Relaxed structures from a DFT study of Li on Cu's site at the extrinsic stacking fault on (111) in Cu (Fm-3m)

They can include metastable forms and reference structures, such as a clean host or a free molecule. Learned potentials proposed many of the starting structures, and made any amorphous part.

A guest at one site (Cu155Li), relaxed in r2SCAN:
156
Lattice="7.5852 -4.3793 0 0 8.7586 0 0 0 26.8477" pbc="T T T"
Cu 5.057 -2.92 2.059
Cu 1.264 -0.729 2.058
Cu 3.793 -0.729 2.058
Cu 6.321 -0.73 2.059
Cu 0 1.46 2.058
Cu 2.528 1.46 2.059
Cu 5.056 1.46 2.058
Cu 1.265 3.649 2.058
Cu 3.792 3.649 2.058
Cu 6.321 3.649 2.059
Cu 0 5.839 2.059
Cu 2.528 5.839 2.059
Cu 6.321 -3.649 4.122
Cu 2.528 -1.46 4.122
Cu 5.056 -1.459 4.122
Cu 1.264 0.73 4.123
Cu 3.793 0.73 4.123
Cu 6.32 0.73 4.122
Cu 0 2.919 4.122
Cu 2.528 2.92 4.123
Cu 5.057 2.919 4.122
Cu 1.264 5.109 4.122
Cu 3.792 5.109 4.122
Cu 0 7.299 4.122
Cu 6.32 -2.189 6.185
Cu 0 0 6.187
Cu 2.528 0 6.187
Cu 5.057 0 6.187
Cu 7.584 0 6.185
Cu 1.264 2.189 6.187
Cu 3.792 2.189 6.187
Cu 6.322 2.19 6.185
Cu 2.528 4.379 6.187
Cu 5.058 4.38 6.185
Cu 1.264 6.568 6.185
Cu 3.792 6.568 6.185
Cu 5.057 -2.92 8.249
Cu 7.583 -2.918 8.246
Cu 3.793 -0.733 8.246
Cu 5.059 1.461 8.246
Cu 1.262 3.651 8.246
Cu 3.795 3.651 8.246
Cu 0 5.839 8.249
Cu 1.264 8.026 8.246
Cu 6.322 -0.73 8.252
Cu 2.528 1.46 8.252
Cu 6.32 3.649 8.252
Cu 2.528 5.84 8.252
Cu 5.06 -1.461 10.318
Cu 2.528 -1.447 10.325
Cu 1.257 0.726 10.31
Cu 3.8 0.726 10.31
Cu 6.323 0.727 10.318
Cu 0.011 2.913 10.325
Cu 2.528 2.928 10.31
Cu 5.046 2.913 10.325
Cu 7.582 2.919 10.318
Cu 1.265 5.113 10.318
Cu 3.792 5.113 10.318
Cu 6.318 5.107 10.318
Cu 5.057 -2.92 12.387
Cu 7.576 -2.92 12.387
Cu 3.797 -0.738 12.387
Cu 6.321 -0.73 12.387
Li 2.528 1.46 12.387
Cu 5.066 1.46 12.387
Cu 6.321 3.649 12.387
Cu 1.259 3.658 12.387
Cu 3.797 3.658 12.387
Cu 0 5.839 12.387
Cu 2.528 5.839 12.387
Cu 1.259 8.021 12.387
Cu 0.011 0.007 14.448
Cu 5.046 0.007 14.448
Cu 2.528 4.366 14.448
Cu 6.318 -2.187 14.455
Cu 2.528 -0.008 14.463
Cu 7.582 0.001 14.455
Cu 1.257 2.194 14.463
Cu 3.8 2.194 14.463
Cu 6.323 2.192 14.455
Cu 5.06 4.38 14.455
Cu 1.265 6.566 14.455
Cu 3.792 6.566 14.455
Cu 5.057 -2.92 16.524
Cu 7.583 -2.921 16.528
Cu 3.795 -0.731 16.528
Cu 6.32 -0.729 16.521
Cu 2.528 1.46 16.521
Cu 5.059 1.458 16.528
Cu 6.322 3.65 16.521
Cu 1.264 3.652 16.528
Cu 3.793 3.652 16.528
Cu 0 5.839 16.524
Cu 2.528 5.838 16.521
Cu 1.262 8.027 16.528
Cu 2.528 -1.46 18.586
Cu 5.058 -1.46 18.588
Cu 1.264 0.73 18.586
Cu 3.792 0.73 18.586
Cu 6.322 0.729 18.588
Cu 0 2.92 18.586
Cu 2.528 2.919 18.586
Cu 5.057 2.92 18.586
Cu 7.584 2.919 18.588
Cu 1.264 5.11 18.588
Cu 3.792 5.11 18.588
Cu 6.32 5.109 18.588
Cu 3.792 -2.189 20.651
Cu 6.321 -2.19 20.651
Cu 0 0 20.651
Cu 2.528 0 20.65
Cu 5.057 0 20.651
Cu 1.264 2.19 20.65
Cu 3.793 2.19 20.65
Cu 6.32 2.189 20.651
Cu 0 4.379 20.651
Cu 2.528 4.379 20.651
Cu 5.056 4.379 20.651
Cu 1.264 6.569 20.651
Cu 5.057 -2.92 22.714
Cu 1.265 -0.73 22.715
Cu 3.792 -0.73 22.715
Cu 6.321 -0.73 22.715
Cu 0 1.46 22.715
Cu 2.528 1.46 22.714
Cu 5.056 1.46 22.715
Cu 1.264 3.649 22.715
Cu 3.793 3.649 22.715
Cu 6.321 3.65 22.715
Cu 0 5.839 22.714
Cu 2.528 5.839 22.715
Cu 6.321 -3.649 24.778
Cu 2.528 -1.46 24.779
Cu 5.057 -1.46 24.778
Cu 1.264 0.73 24.778
Cu 3.793 0.73 24.778
Cu 6.321 0.73 24.778
Cu 0 2.92 24.779
Cu 2.528 2.92 24.778
Cu 5.057 2.92 24.779
Cu 1.264 5.109 24.778
Cu 3.793 5.109 24.778
Cu 0 7.299 24.778
Cu 3.793 -2.19 26.842
Cu 6.321 -2.19 26.842
Cu 0 0 26.842
Cu 2.528 0 26.842
Cu 5.057 0 26.842
Cu 1.264 2.19 26.842
Cu 3.793 2.19 26.842
Cu 6.321 2.19 26.842
Cu 0 4.379 26.842
Cu 2.528 4.379 26.842
Cu 5.057 4.379 26.842
Cu 1.264 6.569 26.842

A guest at one site (Cu155Li), relaxed in r2SCAN:
156
Lattice="7.5852 -4.3793 0 0 8.7586 0 0 0 26.8477" pbc="T T T"
Cu 5.057 -2.92 2.058
Cu 1.264 -0.73 2.058
Cu 3.792 -0.729 2.058
Cu 6.321 -0.73 2.058
Cu 0 1.46 2.058
Cu 2.529 1.46 2.058
Cu 5.057 1.46 2.058
Cu 1.264 3.648 2.058
Cu 3.792 3.649 2.058
Cu 6.322 3.65 2.058
Cu 0 5.839 2.058
Cu 2.529 5.839 2.058
Cu 6.321 -3.649 4.122
Cu 2.528 -1.46 4.122
Cu 5.055 -1.459 4.12
Cu 1.264 0.73 4.122
Cu 3.793 0.73 4.122
Cu 6.321 0.73 4.123
Cu 0 2.919 4.122
Cu 2.528 2.919 4.122
Cu 5.058 2.92 4.12
Cu 1.264 5.107 4.12
Cu 3.793 5.109 4.123
Cu 0 7.299 4.122
Cu 3.791 -2.188 6.188
Cu 6.316 -2.187 6.18
Cu 0 0 6.186
Cu 2.528 0 6.186
Cu 5.055 0 6.188
Cu 1.264 2.189 6.186
Cu 3.797 2.192 6.18
Cu 6.322 2.191 6.188
Cu 0.001 4.378 6.188
Cu 2.528 4.378 6.188
Cu 5.058 4.38 6.188
Cu 1.264 6.564 6.18
Cu 5.054 -2.916 8.249
Cu 7.58 -2.916 8.242
Cu 6.317 -0.73 8.249
Cu 2.534 1.463 8.242
Cu 5.059 1.463 8.249
Cu 3.797 3.65 8.249
Cu 0.002 5.835 8.249
Cu 2.526 5.835 8.249
Cu 1.264 8.023 8.242
Cu 3.781 -0.723 8.258
Cu 1.264 3.636 8.258
Cu 6.332 3.656 8.258
Cu 6.311 -3.644 10.319
Cu 5.054 -1.458 10.319
Cu 7.576 -1.454 10.319
Li 1.264 0.73 10.317
Cu 3.802 0.735 10.319
Cu 6.321 0.73 10.319
Cu 2.538 2.925 10.319
Cu 5.059 2.921 10.319
Cu 1.264 5.106 10.319
Cu 3.793 5.109 10.319
Cu 0 7.288 10.319
Cu 2.529 7.288 10.319
Cu 5.054 -2.916 12.388
Cu 7.58 -2.917 12.394
Cu 3.781 -0.723 12.378
Cu 6.316 -0.729 12.388
Cu 2.534 1.463 12.394
Cu 5.059 1.464 12.388
Cu 1.264 3.636 12.378
Cu 3.797 3.65 12.388
Cu 6.333 3.656 12.378
Cu 0.002 5.835 12.388
Cu 2.526 5.835 12.388
Cu 1.264 8.023 12.394
Cu 3.791 -2.188 14.453
Cu 6.316 -2.187 14.461
Cu 0.001 0 14.455
Cu 2.528 0 14.455
Cu 5.055 0.001 14.453
Cu 1.264 2.189 14.455
Cu 3.797 2.192 14.461
Cu 6.322 2.191 14.453
Cu 0 4.377 14.453
Cu 2.528 4.377 14.453
Cu 5.059 4.38 14.453
Cu 1.264 6.564 14.461
Cu 1.264 -0.73 16.524
Cu 3.792 -0.73 16.523
Cu 6.321 -0.728 16.525
Cu 0 1.46 16.524
Cu 2.529 1.46 16.524
Cu 5.058 1.459 16.525
Cu 7.584 1.459 16.525
Cu 1.264 3.649 16.523
Cu 6.321 3.65 16.523
Cu 3.793 3.651 16.525
Cu 2.53 5.838 16.525
Cu 5.056 5.838 16.525
Cu 6.321 -3.649 18.587
Cu 2.528 -1.46 18.587
Cu 5.057 -1.46 18.586
Cu 1.264 0.73 18.587
Cu 3.792 0.73 18.587
Cu 6.321 0.73 18.588
Cu 0 2.919 18.587
Cu 2.528 2.919 18.587
Cu 5.057 2.92 18.586
Cu 1.264 5.109 18.586
Cu 3.793 5.109 18.588
Cu 0 7.299 18.587
Cu 3.793 -2.19 20.651
Cu 6.321 -2.19 20.651
Cu 0 0 20.651
Cu 2.528 0 20.651
Cu 5.057 0 20.651
Cu 1.264 2.19 20.651
Cu 3.793 2.19 20.651
Cu 6.321 2.19 20.651
Cu 0 4.379 20.651
Cu 2.528 4.379 20.651
Cu 5.057 4.379 20.651
Cu 1.264 6.569 20.651
Cu 5.057 -2.92 22.714
Cu 1.264 -0.73 22.714
Cu 3.792 -0.73 22.714
Cu 6.321 -0.73 22.714
Cu 0 1.46 22.714
Cu 2.529 1.46 22.714
Cu 5.057 1.46 22.714
Cu 1.264 3.649 22.714
Cu 3.793 3.65 22.714
Cu 6.321 3.649 22.714
Cu 0 5.839 22.714
Cu 2.528 5.839 22.714
Cu 6.321 -3.649 24.778
Cu 2.528 -1.46 24.778
Cu 5.057 -1.46 24.778
Cu 1.264 0.73 24.778
Cu 3.792 0.73 24.778
Cu 6.321 0.73 24.779
Cu 0 2.919 24.778
Cu 2.528 2.919 24.778
Cu 5.057 2.92 24.778
Cu 1.264 5.109 24.778
Cu 3.793 5.109 24.779
Cu 0 7.299 24.778
Cu 3.793 -2.19 26.842
Cu 6.321 -2.19 26.842
Cu 0 0 26.842
Cu 2.529 0 26.842
Cu 5.057 0 26.842
Cu 1.264 2.19 26.842
Cu 3.793 2.19 26.842
Cu 6.321 2.19 26.842
Cu 0 4.379 26.842
Cu 2.528 4.379 26.842
Cu 5.057 4.379 26.842
Cu 1.264 6.569 26.842

A guest at one site (Cu155Li), relaxed in r2SCAN:
156
Lattice="7.5852 -4.3793 0 0 8.7586 0 0 0 26.8477" pbc="T T T"
Cu 5.057 -2.92 2.059
Cu 1.264 -0.73 2.058
Cu 3.792 -0.73 2.058
Cu 6.319 -0.729 2.056
Cu 0 1.46 2.058
Cu 2.528 1.46 2.057
Cu 5.057 1.46 2.058
Cu 1.264 3.649 2.058
Cu 3.793 3.649 2.058
Cu 6.323 3.651 2.056
Cu 0 5.839 2.059
Cu 2.528 5.837 2.056
Cu 6.322 -3.649 4.124
Cu 5.056 -1.459 4.124
Cu 7.58 -1.457 4.115
Cu 1.265 0.73 4.121
Cu 3.792 0.73 4.121
Cu 6.32 0.73 4.124
Cu 2.528 2.919 4.121
Cu 5.062 2.922 4.115
Cu 1.265 5.108 4.124
Cu 3.792 5.108 4.124
Cu 0.001 7.3 4.124
Cu 2.528 7.293 4.115
Cu 6.319 -2.187 6.186
Cu 0.01 0.006 6.194
Cu 2.528 -0.006 6.178
Cu 5.046 0.006 6.194
Cu 7.582 0 6.186
Cu 1.259 2.193 6.178
Cu 3.798 2.193 6.178
Cu 6.323 2.193 6.186
Cu 2.528 4.367 6.194
Cu 5.06 4.379 6.186
Cu 1.266 6.566 6.186
Cu 3.791 6.566 6.186
Cu 5.057 -2.92 8.249
Cu 7.576 -2.919 8.249
Cu 3.797 -0.738 8.249
Cu 6.321 -0.73 8.25
Cu 5.066 1.46 8.249
Cu 6.321 3.649 8.25
Cu 1.259 3.657 8.249
Cu 3.797 3.657 8.249
Cu 0 5.839 8.249
Cu 2.528 5.839 8.25
Cu 1.26 8.021 8.249
Li 2.528 1.46 8.255
Cu 5.06 -1.46 10.319
Cu 2.528 -1.447 10.313
Cu 1.257 0.726 10.329
Cu 3.8 0.726 10.329
Cu 6.323 0.728 10.319
Cu 0.011 2.913 10.313
Cu 2.528 2.928 10.329
Cu 5.046 2.913 10.313
Cu 7.582 2.919 10.319
Cu 1.265 5.112 10.319
Cu 3.792 5.112 10.319
Cu 6.319 5.107 10.319
Cu 5.057 -2.92 12.386
Cu 7.583 -2.918 12.391
Cu 3.793 -0.733 12.391
Cu 6.321 -0.73 12.385
Cu 2.528 1.46 12.385
Cu 5.059 1.461 12.391
Cu 6.321 3.649 12.385
Cu 1.262 3.651 12.391
Cu 3.795 3.651 12.391
Cu 0 5.839 12.386
Cu 2.528 5.839 12.385
Cu 1.264 8.026 12.391
Cu 6.32 -2.189 14.456
Cu 0 0 14.455
Cu 2.528 0 14.455
Cu 5.057 0 14.455
Cu 7.584 0 14.456
Cu 1.265 2.189 14.455
Cu 3.792 2.189 14.455
Cu 6.322 2.19 14.456
Cu 2.528 4.379 14.455
Cu 5.058 4.38 14.456
Cu 1.264 6.568 14.456
Cu 3.792 6.568 14.456
Cu 5.057 -2.92 16.525
Cu 1.264 -0.73 16.524
Cu 3.793 -0.73 16.524
Cu 6.321 -0.73 16.524
Cu 0 1.46 16.524
Cu 2.528 1.46 16.524
Cu 5.057 1.46 16.524
Cu 1.264 3.649 16.524
Cu 3.792 3.649 16.524
Cu 6.321 3.649 16.524
Cu 0 5.839 16.525
Cu 2.528 5.839 16.524
Cu 6.321 -3.65 18.587
Cu 2.528 -1.46 18.587
Cu 5.057 -1.46 18.587
Cu 1.264 0.73 18.587
Cu 3.793 0.73 18.587
Cu 6.321 0.73 18.587
Cu 0 2.92 18.587
Cu 2.528 2.92 18.587
Cu 5.057 2.92 18.587
Cu 1.264 5.109 18.587
Cu 3.793 5.109 18.587
Cu 0 7.299 18.587
Cu 3.793 -2.19 20.651
Cu 6.321 -2.19 20.651
Cu 0 0 20.65
Cu 2.528 0 20.65
Cu 5.057 0 20.65
Cu 1.264 2.19 20.65
Cu 3.793 2.19 20.65
Cu 6.321 2.19 20.651
Cu 0 4.379 20.651
Cu 2.528 4.379 20.65
Cu 5.057 4.379 20.651
Cu 1.264 6.569 20.651
Cu 5.057 -2.92 22.714
Cu 1.264 -0.73 22.714
Cu 3.793 -0.73 22.714
Cu 6.321 -0.73 22.714
Cu 0 1.46 22.714
Cu 2.528 1.46 22.713
Cu 5.057 1.46 22.714
Cu 1.264 3.649 22.714
Cu 3.793 3.649 22.714
Cu 6.321 3.649 22.714
Cu 0 5.839 22.714
Cu 2.528 5.839 22.714
Cu 6.321 -3.65 24.778
Cu 2.528 -1.46 24.778
Cu 5.057 -1.46 24.778
Cu 1.264 0.73 24.777
Cu 3.792 0.73 24.777
Cu 6.321 0.73 24.778
Cu 0 2.919 24.778
Cu 2.528 2.919 24.777
Cu 5.057 2.919 24.778
Cu 1.264 5.109 24.778
Cu 3.792 5.109 24.778
Cu 0 7.299 24.778
Cu 3.793 -2.19 26.842
Cu 6.321 -2.19 26.842
Cu 0.001 0.001 26.841
Cu 2.528 0 26.842
Cu 5.056 0.001 26.841
Cu 1.264 2.19 26.842
Cu 3.793 2.19 26.842
Cu 6.321 2.19 26.842
Cu 0 4.379 26.842
Cu 2.528 4.378 26.841
Cu 5.057 4.379 26.842
Cu 1.264 6.569 26.842

A guest at one site (Cu155Li), relaxed in r2SCAN:
156
Lattice="7.5852 -4.3793 0 0 8.7586 0 0 0 26.8477" pbc="T T T"
Cu 0.01 0.006 0.002
Cu 5.046 0.006 0.002
Cu 2.528 4.367 0.002
Cu 5.057 -2.92 2.059
Cu 7.576 -2.919 2.059
Cu 3.797 -0.737 2.059
Cu 6.321 -0.73 2.059
Li 2.528 1.46 2.059
Cu 5.065 1.46 2.059
Cu 6.321 3.649 2.059
Cu 1.26 3.657 2.059
Cu 3.797 3.657 2.059
Cu 0 5.839 2.059
Cu 2.528 5.839 2.059
Cu 1.26 8.021 2.059
Cu 5.06 -1.46 4.124
Cu 2.528 -1.448 4.116
Cu 1.259 0.727 4.133
Cu 3.798 0.727 4.133
Cu 6.323 0.727 4.124
Cu 0.01 2.914 4.116
Cu 2.528 2.926 4.133
Cu 5.046 2.914 4.116
Cu 7.582 2.919 4.124
Cu 1.266 5.112 4.124
Cu 3.791 5.112 4.124
Cu 6.319 5.106 4.124
Cu 3.792 -2.188 6.186
Cu 6.322 -2.19 6.186
Cu 2.528 0 6.189
Cu 5.062 -0.003 6.195
Cu 1.265 2.189 6.189
Cu 3.792 2.189 6.189
Cu 6.32 2.189 6.186
Cu 0.001 4.378 6.186
Cu 2.528 4.385 6.195
Cu 5.056 4.378 6.186
Cu 7.58 4.376 6.195
Cu 1.265 6.57 6.186
Cu 5.057 -2.92 8.25
Cu 0 5.839 8.25
Cu 1.264 -0.73 8.251
Cu 3.793 -0.73 8.251
Cu 6.323 -0.731 8.253
Cu 0 1.46 8.251
Cu 2.528 1.46 8.251
Cu 5.057 1.46 8.251
Cu 1.264 3.65 8.251
Cu 3.793 3.65 8.251
Cu 6.319 3.648 8.253
Cu 2.528 5.842 8.253
Cu 6.321 -3.649 10.32
Cu 2.528 -1.459 10.32
Cu 5.057 -1.46 10.32
Cu 1.264 0.73 10.319
Cu 3.793 0.73 10.319
Cu 6.321 0.73 10.32
Cu 0.001 2.919 10.32
Cu 2.528 2.92 10.319
Cu 5.056 2.919 10.32
Cu 1.264 5.109 10.32
Cu 3.793 5.109 10.32
Cu 0 7.299 10.32
Cu 5.057 -2.92 12.387
Cu 1.264 -0.73 12.387
Cu 3.793 -0.73 12.387
Cu 6.321 -0.73 12.387
Cu 0 1.46 12.387
Cu 2.528 1.46 12.387
Cu 5.057 1.46 12.387
Cu 1.264 3.649 12.387
Cu 3.792 3.649 12.387
Cu 6.321 3.649 12.387
Cu 0 5.839 12.387
Cu 2.528 5.84 12.387
Cu 3.793 -2.19 14.454
Cu 6.321 -2.19 14.454
Cu 0 0 14.454
Cu 2.528 0 14.454
Cu 5.057 0 14.454
Cu 1.264 2.19 14.454
Cu 3.793 2.19 14.454
Cu 6.321 2.19 14.454
Cu 0 4.379 14.454
Cu 2.528 4.38 14.454
Cu 5.057 4.379 14.454
Cu 1.264 6.569 14.454
Cu 5.057 -2.92 16.523
Cu 1.264 -0.73 16.523
Cu 3.793 -0.73 16.523
Cu 6.321 -0.73 16.523
Cu 0 1.46 16.523
Cu 2.528 1.46 16.522
Cu 5.057 1.46 16.523
Cu 1.264 3.649 16.523
Cu 3.792 3.649 16.523
Cu 6.321 3.649 16.523
Cu 0 5.839 16.523
Cu 2.528 5.839 16.523
Cu 6.321 -3.65 18.586
Cu 2.528 -1.46 18.585
Cu 5.057 -1.46 18.586
Cu 1.264 0.73 18.585
Cu 3.792 0.73 18.585
Cu 6.321 0.73 18.586
Cu 0 2.919 18.585
Cu 2.528 2.919 18.585
Cu 5.057 2.919 18.585
Cu 1.264 5.109 18.586
Cu 3.792 5.109 18.586
Cu 0 7.299 18.586
Cu 3.793 -2.19 20.65
Cu 6.321 -2.19 20.65
Cu 0.001 0.001 20.649
Cu 2.528 0 20.649
Cu 5.056 0.001 20.649
Cu 1.264 2.19 20.649
Cu 3.793 2.19 20.649
Cu 6.321 2.19 20.65
Cu 0 4.379 20.65
Cu 2.528 4.378 20.649
Cu 5.057 4.379 20.65
Cu 1.264 6.569 20.65
Cu 5.057 -2.92 22.714
Cu 1.264 -0.73 22.713
Cu 3.792 -0.73 22.713
Cu 6.319 -0.729 22.711
Cu 0 1.46 22.713
Cu 2.528 1.46 22.712
Cu 5.057 1.46 22.713
Cu 1.264 3.649 22.713
Cu 3.793 3.649 22.713
Cu 6.323 3.651 22.711
Cu 0 5.839 22.714
Cu 2.528 5.837 22.711
Cu 6.322 -3.649 24.78
Cu 5.056 -1.459 24.78
Cu 7.58 -1.457 24.771
Cu 1.265 0.73 24.776
Cu 3.792 0.73 24.776
Cu 6.32 0.73 24.78
Cu 2.528 2.919 24.776
Cu 5.062 2.922 24.771
Cu 1.265 5.108 24.78
Cu 3.792 5.108 24.78
Cu 0.001 7.3 24.78
Cu 2.528 7.293 24.771
Cu 6.319 -2.187 26.842
Cu 2.528 -0.006 26.832
Cu 7.582 0 26.842
Cu 1.259 2.193 26.832
Cu 3.798 2.193 26.832
Cu 6.323 2.193 26.842
Cu 5.06 4.379 26.842
Cu 1.266 6.566 26.842
Cu 3.791 6.566 26.842

A guest at one site (Cu155Li), relaxed in r2SCAN:
156
Lattice="7.5852 -4.3793 0 0 8.7586 0 0 0 26.8477" pbc="T T T"
Cu 5.067 -2.925 2.052
Cu 1.27 -0.733 2.069
Cu 3.794 -0.733 2.06
Cu 6.323 -0.727 2.06
Cu 0 1.466 2.069
Cu 2.518 1.454 2.052
Cu 5.053 1.46 2.06
Cu 3.791 3.646 2.06
Cu 6.315 3.646 2.069
Cu 1.263 3.652 2.06
Cu 2.532 5.839 2.06
Cu 0 5.851 2.052
Cu 6.321 -3.65 4.125
Cu 2.533 -1.463 4.131
Cu 5.058 -1.461 4.122
Cu 1.264 0.73 4.125
Cu 3.791 0.73 4.122
Cu 6.321 0.731 4.122
Cu 0 2.925 4.131
Cu 2.528 2.919 4.122
Cu 5.052 2.917 4.131
Cu 1.264 5.11 4.122
Cu 3.794 5.109 4.122
Cu 0 7.299 4.125
Cu 3.795 -2.191 6.19
Cu 6.321 -2.189 6.188
Cu 0 0 6.188
Cu 2.529 0 6.188
Cu 5.057 0 6.187
Cu 1.264 2.19 6.188
Cu 3.79 2.188 6.19
Cu 6.321 2.19 6.188
Cu 0 4.382 6.19
Cu 2.528 4.379 6.187
Cu 5.057 4.379 6.188
Cu 1.264 6.569 6.188
Cu 5.058 -2.92 8.251
Cu 1.264 -0.73 8.25
Cu 3.793 -0.73 8.251
Cu 6.321 -0.73 8.251
Cu 0 1.46 8.25
Cu 2.527 1.459 8.251
Cu 5.057 1.46 8.251
Cu 1.264 3.649 8.251
Cu 3.793 3.649 8.251
Cu 6.321 3.649 8.25
Cu 0 5.84 8.251
Cu 2.528 5.839 8.251
Cu 6.321 -3.649 10.32
Cu 2.528 -1.46 10.32
Cu 5.057 -1.46 10.319
Cu 1.264 0.73 10.32
Cu 3.793 0.73 10.319
Cu 6.321 0.73 10.319
Cu 0 2.919 10.32
Cu 2.529 2.919 10.319
Cu 5.057 2.92 10.32
Cu 1.264 5.109 10.319
Cu 3.793 5.109 10.319
Cu 0 7.299 10.32
Cu 5.057 -2.92 12.387
Cu 1.264 -0.73 12.387
Cu 3.793 -0.73 12.387
Cu 6.321 -0.73 12.387
Cu 0 1.46 12.387
Cu 2.528 1.46 12.387
Cu 5.057 1.46 12.387
Cu 1.264 3.649 12.387
Cu 3.793 3.65 12.387
Cu 6.321 3.649 12.387
Cu 0 5.839 12.387
Cu 2.528 5.839 12.387
Cu 3.793 -2.19 14.454
Cu 6.321 -2.19 14.454
Cu 0 0 14.453
Cu 2.528 0 14.454
Cu 5.057 0 14.454
Cu 1.264 2.19 14.454
Cu 3.792 2.19 14.454
Cu 6.321 2.19 14.454
Cu 0 4.379 14.454
Cu 2.528 4.379 14.454
Cu 5.057 4.379 14.454
Cu 1.264 6.569 14.454
Cu 5.057 -2.92 16.522
Cu 1.264 -0.73 16.522
Cu 3.793 -0.73 16.523
Cu 6.321 -0.73 16.523
Cu 0 1.46 16.522
Cu 2.528 1.46 16.522
Cu 5.057 1.46 16.523
Cu 1.264 3.65 16.523
Cu 3.793 3.649 16.523
Cu 6.321 3.649 16.522
Cu 0 5.839 16.522
Cu 2.529 5.839 16.523
Cu 6.321 -3.649 18.585
Cu 2.527 -1.459 18.585
Cu 5.057 -1.46 18.585
Cu 1.264 0.73 18.585
Cu 3.793 0.73 18.585
Cu 6.321 0.73 18.585
Cu 0 2.918 18.585
Cu 2.528 2.92 18.585
Cu 5.058 2.92 18.585
Cu 1.264 5.109 18.585
Cu 3.793 5.109 18.585
Cu 0 7.299 18.585
Cu 3.79 -2.188 20.647
Cu 6.321 -2.19 20.65
Cu 0 0 20.649
Cu 2.528 0 20.65
Cu 1.264 2.19 20.65
Cu 3.795 2.191 20.647
Cu 6.321 2.189 20.65
Cu 0 4.377 20.647
Cu 5.057 4.379 20.65
Cu 1.264 6.569 20.65
Cu 5.057 0 20.65
Cu 2.528 4.379 20.65
Cu 5.052 -2.917 22.706
Cu 1.264 -0.73 22.712
Cu 3.791 -0.73 22.715
Cu 6.321 -0.731 22.715
Cu 0 1.459 22.712
Cu 2.534 1.463 22.706
Cu 5.058 1.461 22.715
Cu 1.264 3.648 22.715
Cu 3.794 3.65 22.715
Cu 6.321 3.65 22.712
Cu 0 5.833 22.706
Cu 2.527 5.84 22.715
Cu 6.315 -3.646 24.768
Cu 2.518 -1.454 24.785
Cu 5.053 -1.46 24.778
Cu 1.27 0.733 24.768
Cu 3.794 0.733 24.778
Cu 6.323 0.727 24.778
Cu 0 2.908 24.785
Cu 2.532 2.92 24.778
Cu 5.067 2.925 24.785
Cu 1.263 5.106 24.778
Cu 3.791 5.112 24.778
Cu 0 7.292 24.768
Cu 3.793 -2.19 26.842
Cu 6.316 -2.182 26.842
Li 0 0 26.843
Cu 2.538 0 26.842
Cu 5.057 0 26.842
Cu 1.269 2.198 26.842
Cu 3.793 2.19 26.842
Cu 6.316 2.182 26.842
Cu 0 4.379 26.842
Cu 2.528 4.379 26.842
Cu 5.047 4.379 26.842
Cu 1.269 6.561 26.842
